Relaxed structures: P-4m2 Si3Ge(210) [diamond structure (310)] on P4mm PbTiO3(100)

2 cells of Si3Ge(210) on 6 of PbTiO3(100), with [001] along [011]; the film is strained by +4.7% and −3.0% in the plane and −0.7% along its normal. The learned potential PET-MAD placed the film on the substrate, for up to three pairs of terminations. DFT then relaxed up to 6 Å on each side of the interface, with the rest of the substrate held and the rest of the film rigid, and the same atoms of each slab alone.

The strained slab of P-4m2 Si3Ge(210) [diamond structure (310)] alone (Ge26H12Si78), relaxed in r2SCAN+rVV10:
116
Lattice="3.8953 4.1329 0 -11.686 12.3988 0 0 0 36" pbc="T T F"
Si -0.219 2.602 6.17
Si -6.062 8.801 6.17
Si 1.626 6.459 7.258
Ge -5.119 6.935 7.275
Si -4.216 12.659 7.258
Ge -10.962 13.134 7.275
Si -2.807 6.429 7.482
Si -8.65 12.628 7.482
Si 0.756 4.242 7.664
Si -5.086 10.441 7.664
Ge -2.944 4.214 8.548
Ge -8.787 10.413 8.548
Si 2.904 3.862 8.583
Si -2.939 10.062 8.583
Si -2.703 7.858 9.411
Si -8.546 14.058 9.411
Si -0.73 3.927 9.482
Si -6.573 10.127 9.482
Ge -0.564 1.573 10.24
Ge -6.407 7.772 10.24
Si -0.548 7.722 10.306
Si -6.391 13.922 10.306
Si -0.343 5.514 11.189
Si -4.222 7.547 11.171
Si -6.186 11.714 11.189
Si -10.065 13.746 11.171
Si 1.801 5.229 12.041
Ge -4.057 5.276 11.999
Si -4.042 11.428 12.041
Ge -9.9 11.476 11.999
Si 1.99 2.995 12.877
Si -1.878 5.079 12.902
Si -3.853 9.194 12.877
Si -7.721 11.279 12.902
Ge -1.72 2.796 13.717
Ge -7.563 8.996 13.717
Si -1.705 8.948 13.759
Si -7.548 15.148 13.759
Si 0.459 2.6 14.62
Si -1.516 6.714 14.595
Si -5.384 8.799 14.62
Si -7.359 12.914 14.595
Ge -5.226 6.516 15.435
Ge -11.069 12.716 15.435
Si 0.632 6.468 15.478
Si -5.211 12.668 15.478
Si 0.821 4.235 16.313
Si -3.047 6.319 16.338
Si -5.022 10.434 16.313
Si -8.89 12.519 16.338
Ge -2.888 4.036 17.154
Si 2.969 3.989 17.196
Ge -8.731 10.236 17.154
Si -2.874 10.188 17.196
Si -2.684 7.954 18.031
Si -8.527 14.154 18.031
Si -0.71 3.84 18.056
Si -6.553 10.039 18.056
Ge -0.551 1.557 18.872
Si -0.536 7.708 18.914
Ge -6.394 7.756 18.872
Si -6.379 13.908 18.914
Si -0.347 5.474 19.749
Si -6.19 11.674 19.749
Si -4.215 7.559 19.774
Si -10.058 13.758 19.774
Si 1.801 5.229 20.632
Ge -4.057 5.276 20.59
Si -4.042 11.428 20.632
Ge -9.9 11.476 20.59
Si 1.99 2.995 21.467
Si -1.878 5.079 21.492
Si -3.853 9.194 21.467
Si -7.721 11.279 21.492
Ge -1.72 2.796 22.308
Ge -7.563 8.996 22.308
Si -1.705 8.948 22.35
Si -7.548 15.148 22.35
Si 0.469 2.594 23.205
Si -1.522 6.709 23.181
Si -5.374 8.793 23.205
Si -7.365 12.908 23.181
Ge -5.212 6.518 24.029
Ge -11.055 12.718 24.029
Si 0.62 6.465 24.067
Si -5.223 12.664 24.067
Si 0.826 4.231 24.891
Si -3.034 6.282 24.932
Si -5.017 10.431 24.891
Si -8.877 12.481 24.932
Ge -2.861 3.99 25.768
Si 2.968 4.002 25.767
Ge -8.704 10.19 25.768
Si -2.875 10.201 25.767
Si -2.632 7.979 26.538
Si -8.475 14.178 26.538
Si -0.667 3.777 26.647
Si -6.51 9.977 26.647
Ge -0.683 1.522 27.492
Si -0.546 7.628 27.486
Ge -6.526 7.722 27.492
Si -6.389 13.827 27.486
H -3.596 7.811 27.654
H -9.439 14.011 27.654
Si -0.722 5.426 28.334
Si -6.564 11.625 28.334
H 0.473 1.185 28.422
H 1.979 5.592 28.382
H -5.37 7.385 28.422
H -3.864 11.792 28.382
H -0.373 8.571 28.63
H -6.216 14.771 28.63
H -2.096 5.366 28.91
H -7.939 11.566 28.91
H 0.199 5.152 29.465
H -5.644 11.351 29.465

The interface (Ge26H12O90Pb30Si78Ti30), relaxed in r2SCAN+rVV10:
266
Lattice="3.8953 4.1329 0 -11.686 12.3988 0 0 0 57.6" pbc="T T F"
O 0.003 2.51 7.281
O -3.892 6.643 7.281
O 0.003 6.643 7.281
O -7.788 10.776 7.281
O -3.892 10.776 7.281
O -7.788 14.909 7.281
O -1.947 4.601 7.391
O 1.948 4.601 7.391
O -5.842 8.734 7.391
O -1.947 8.734 7.391
O -9.738 12.867 7.391
O -5.842 12.867 7.391
Ti -1.95 2.236 7.469
Ti 1.945 2.236 7.469
Ti -5.845 6.369 7.469
Ti -1.95 6.369 7.469
Ti -9.74 10.502 7.469
Ti -5.845 10.502 7.469
Pb 0 0.076 9.134
Pb -3.896 4.209 9.134
Pb 0 4.209 9.134
Pb -7.791 8.342 9.134
Pb -3.896 8.342 9.134
Pb -7.791 12.475 9.134
O -1.948 2.512 9.279
O 1.948 2.512 9.279
O -5.843 6.645 9.279
O -1.948 6.645 9.279
O -9.738 10.778 9.279
O -5.843 10.778 9.279
O 0.001 2.549 11.242
O -1.949 4.594 11.245
O 1.946 4.594 11.245
O -3.894 6.682 11.242
O 0.001 6.682 11.242
O -5.844 8.727 11.245
O -1.949 8.727 11.245
O -7.79 10.815 11.242
O -3.894 10.815 11.242
O -9.74 12.86 11.245
O -5.844 12.86 11.245
O -7.79 14.948 11.242
Ti -1.954 2.227 11.265
Ti 1.941 2.227 11.265
Ti -5.849 6.36 11.265
Ti -1.954 6.36 11.265
Ti -9.745 10.492 11.265
Ti -5.849 10.492 11.265
Pb 0 0.016 13.178
O -1.948 2.542 13.178
O 1.948 2.543 13.178
Pb -3.895 4.149 13.178
Pb 0 4.149 13.178
O -5.843 6.676 13.178
O -1.948 6.676 13.178
Pb -7.791 8.282 13.178
Pb -3.895 8.282 13.178
O -9.738 10.808 13.178
O -5.843 10.808 13.178
Pb -7.791 12.415 13.178
Ti -1.948 2.231 15.126
Ti 1.948 2.231 15.126
O 0 2.543 15.126
O -1.948 4.576 15.126
O 1.948 4.576 15.126
Ti -5.843 6.364 15.126
Ti -1.948 6.364 15.126
O -3.895 6.676 15.126
O 0 6.676 15.126
O -5.843 8.709 15.126
O -1.948 8.709 15.126
Ti -9.738 10.496 15.126
Ti -5.843 10.496 15.126
O -7.791 10.808 15.126
O -3.895 10.808 15.126
O -9.738 12.842 15.126
O -5.843 12.842 15.126
O -7.791 14.941 15.126
Pb 0 0.016 17.073
O -1.948 2.542 17.073
O 1.948 2.543 17.073
Pb -3.895 4.149 17.073
Pb 0 4.149 17.073
O -5.843 6.676 17.073
O -1.948 6.676 17.073
Pb -7.791 8.282 17.073
Pb -3.895 8.282 17.073
O -9.738 10.808 17.073
O -5.843 10.808 17.073
Pb -7.791 12.415 17.073
Ti -1.948 2.231 19.021
Ti 1.948 2.231 19.021
O 0 2.543 19.021
O -1.948 4.576 19.021
O 1.948 4.576 19.021
Ti -5.843 6.364 19.021
Ti -1.948 6.364 19.021
O -3.895 6.676 19.021
O 0 6.676 19.021
O -5.843 8.709 19.021
O -1.948 8.709 19.021
Ti -9.738 10.496 19.021
Ti -5.843 10.496 19.021
O -7.791 10.808 19.021
O -3.895 10.808 19.021
O -9.738 12.842 19.021
O -5.843 12.842 19.021
O -7.791 14.941 19.021
Pb 0.068 0.072 20.943
O -2.015 6.706 20.932
Pb -3.831 8.29 20.912
O 1.954 2.544 20.996
O -1.854 2.574 20.95
Pb -3.833 4.121 21.004
Pb -0.088 4.22 20.971
O -5.868 6.602 20.952
O -9.762 10.83 20.992
O -5.824 10.78 20.985
Pb -4.048 12.419 20.99
Pb -7.804 12.335 21.084
Ti -5.856 6.346 22.742
O 0.008 6.571 22.708
Ti 1.986 2.414 22.831
O -1.921 4.563 22.832
Ti -1.92 6.361 22.928
O -2.079 8.692 22.894
O -7.8 10.679 22.89
Ti -2 2.28 23.004
O 2.062 4.616 22.969
O -3.968 6.558 22.973
O -5.916 8.521 23.006
Ti -5.93 10.337 22.989
Ti -9.745 10.438 23.024
O -3.895 10.738 22.981
O -5.814 12.789 22.959
O -9.712 13.038 23.008
O -7.778 15.103 23.024
O 0.084 2.651 23.155
O -1.775 6.74 24.736
Pb -3.785 8.195 24.745
Pb -11.431 12.59 24.736
O -2.131 2.647 24.813
O -5.807 10.645 24.821
O -9.741 10.802 24.842
Pb -4.128 12.209 24.786
Pb -0.213 4.27 24.873
O 2.022 3.306 25.413
Pb -0.016 8.116 25.419
O -2.47 10.251 25.635
Pb -7.83 11.575 25.763
Si 2.029 3.339 27.06
Si -2.806 9.928 27.182
Ge -3.074 7.586 27.621
Ge -8.585 13.721 27.746
Si -0.267 3.291 27.783
Si -7.868 9.671 27.895
Si -0.723 7.41 28.285
Si -0.815 1.05 28.39
Si -6.87 7.603 28.618
Si -6.339 13.547 28.712
Ge -0.639 5.146 29.284
Si -4.629 7.181 29.404
Ge -6.634 11.228 29.406
Si -10.329 13.181 29.384
Si -4.384 4.854 30.116
Si 1.56 4.917 30.224
Si -4.429 10.982 30.298
Si -10.197 11.047 30.389
Ge 1.629 2.588 31.04
Si -2.219 4.658 31.055
Ge -4.153 8.757 31.145
Si -8.073 10.805 31.241
Si -2.031 2.414 31.956
Si -7.897 8.538 31.973
Si -1.941 8.593 31.964
Si -7.906 14.787 32.026
Ge -1.851 6.317 32.822
Ge -7.694 12.517 32.822
Si 0.112 2.137 32.864
Si -5.731 8.336 32.864
Si -5.542 6.102 33.699
Si 0.328 6.12 33.724
Si -11.385 12.302 33.699
Si -5.515 12.32 33.724
Ge 0.486 3.837 34.54
Ge -5.357 10.037 34.54
Si -3.394 5.856 34.582
Si -9.237 12.056 34.582
Si -3.205 3.623 35.417
Si 2.665 3.641 35.442
Si -9.048 9.822 35.417
Si -3.178 9.84 35.442
Si -1.057 3.377 36.3
Ge -3.019 7.557 36.258
Si -6.9 9.576 36.3
Ge -8.862 13.757 36.258
Si -0.868 1.143 37.135
Si -6.711 7.342 37.135
Si -0.841 7.36 37.16
Si -6.684 13.56 37.16
Ge -0.682 5.077 37.976
Si -4.563 7.096 38.018
Ge -6.525 11.277 37.976
Si -10.406 13.296 38.018
Si -4.373 4.862 38.853
Si 1.496 4.881 38.878
Si -10.216 11.062 38.853
Si -4.346 11.08 38.878
Ge 1.655 2.598 39.694
Si -2.225 4.616 39.736
Ge -4.188 8.797 39.694
Si -8.068 10.816 39.736
Si -2.036 2.383 40.571
Si -7.879 8.582 40.571
Si -2.009 8.6 40.596
Si -7.852 14.8 40.596
Ge -1.851 6.317 41.412
Ge -7.694 12.517 41.412
Si 0.112 2.137 41.454
Si -5.731 8.336 41.454
Si -5.542 6.102 42.289
Si 0.328 6.12 42.314
Si -11.385 12.302 42.289
Si -5.515 12.32 42.314
Ge 0.486 3.837 43.13
Ge -5.357 10.037 43.13
Si -3.394 5.856 43.172
Si -9.237 12.056 43.172
Si -3.211 3.617 44.004
Si 2.675 3.635 44.028
Si -9.054 9.816 44.004
Si -3.168 9.834 44.028
Si -1.069 3.373 44.889
Ge -3.006 7.559 44.851
Si -6.912 9.572 44.889
Ge -8.849 13.759 44.851
Si -0.863 1.139 45.713
Si -6.706 7.339 45.713
Si -0.828 7.323 45.754
Si -6.671 13.522 45.754
Ge -0.655 5.031 46.59
Si -4.564 7.11 46.589
Ge -6.497 11.231 46.59
Si -10.407 13.309 46.589
Si -4.321 4.887 47.361
Si -10.164 11.086 47.361
Si 1.539 4.819 47.469
Si -4.304 11.018 47.469
Ge 1.524 2.563 48.314
Si -2.235 4.536 48.308
Ge -4.319 8.763 48.314
Si -8.078 10.735 48.308
H -1.39 8.852 48.477
H -7.233 15.052 48.477
H 0.29 2.501 49.204
Si 1.485 6.467 49.156
H -3.164 8.426 49.245
H -5.553 8.7 49.204
Si -4.358 12.666 49.156
H -9.007 14.625 49.245
H -2.062 5.48 49.453
H -7.905 11.679 49.453
H 0.111 6.408 49.732
H -5.732 12.607 49.732
H -1.49 2.06 50.287
H -7.333 8.259 50.287
